Relaxed point defects in CuAlSi2P4 (I-4)

Each is one defect in a periodic cell, named by the atoms that it adds and removes. Nearby atoms may have rearranged, and its site needn't be the most stable one. Unless it was free, the lattice is the bulk crystal's, which may come from another functional.

One Cu vacancy (Al8Cu7P32Si16), relaxed in r2SCAN:
63
Lattice="-10.6373 0 0 0 -10.6373 0 15.9559 15.9559 10.4419" pbc="T T T"
Si -7.998 -7.997 0.027
Cu -5.319 -5.319 0
Cu 0 -5.319 0.001
Si -2.639 -2.64 0.027
P -1.344 -1.223 1.191
P 1.344 1.223 1.191
P -6.703 -6.603 1.257
P -1.381 -6.617 1.256
P -3.935 -4.034 1.257
P 1.381 -4.02 1.256
P -6.704 -1.29 1.257
P -3.933 1.29 1.257
Si -2.653 -5.32 2.611
Si 2.653 -5.318 2.611
Al -5.321 -2.662 2.608
Al -0.024 -2.62 2.569
Si -2.646 -0.029 2.582
Si 2.646 0.029 2.582
Al 0.024 2.62 2.569
Al -5.317 2.662 2.608
P 1.375 -1.275 3.947
P -1.375 1.275 3.947
P -1.363 -4.028 3.953
P 3.945 -4.042 3.967
P -3.948 -1.28 3.959
P 3.948 1.28 3.959
P -3.945 4.042 3.967
P 1.363 4.028 3.953
Cu 2.654 -2.654 5.22
Si 0 0 5.208
Si 5.319 0 5.221
Cu -2.654 2.654 5.22
Cu 2.665 2.664 5.222
Si 0 5.319 5.221
Si 5.319 5.319 5.234
Cu 7.973 7.973 5.222
P 1.277 1.374 6.475
P 6.598 1.371 6.483
P 4.044 3.944 6.495
P 9.346 3.956 6.489
P 1.291 6.681 6.489
P 6.594 6.694 6.495
P 4.039 9.266 6.483
P 9.361 9.263 6.475
Si 10.638 2.666 7.831
Si 10.636 7.971 7.831
Al 2.657 10.639 7.834
Al 7.981 10.635 7.834
Si 5.348 2.673 7.86
Al 2.699 5.343 7.872
Al 7.939 5.294 7.872
Si 5.29 7.964 7.86
P 11.936 3.938 9.185
P 9.338 6.699 9.185
P 6.609 9.252 9.185
P 11.921 9.253 9.185
P 4.028 12.023 9.185
P 9.353 12.021 9.185
P 6.541 3.974 9.251
P 4.096 6.663 9.251
Cu 10.637 5.319 10.441
Si 13.316 7.958 10.415
Si 7.959 13.317 10.415
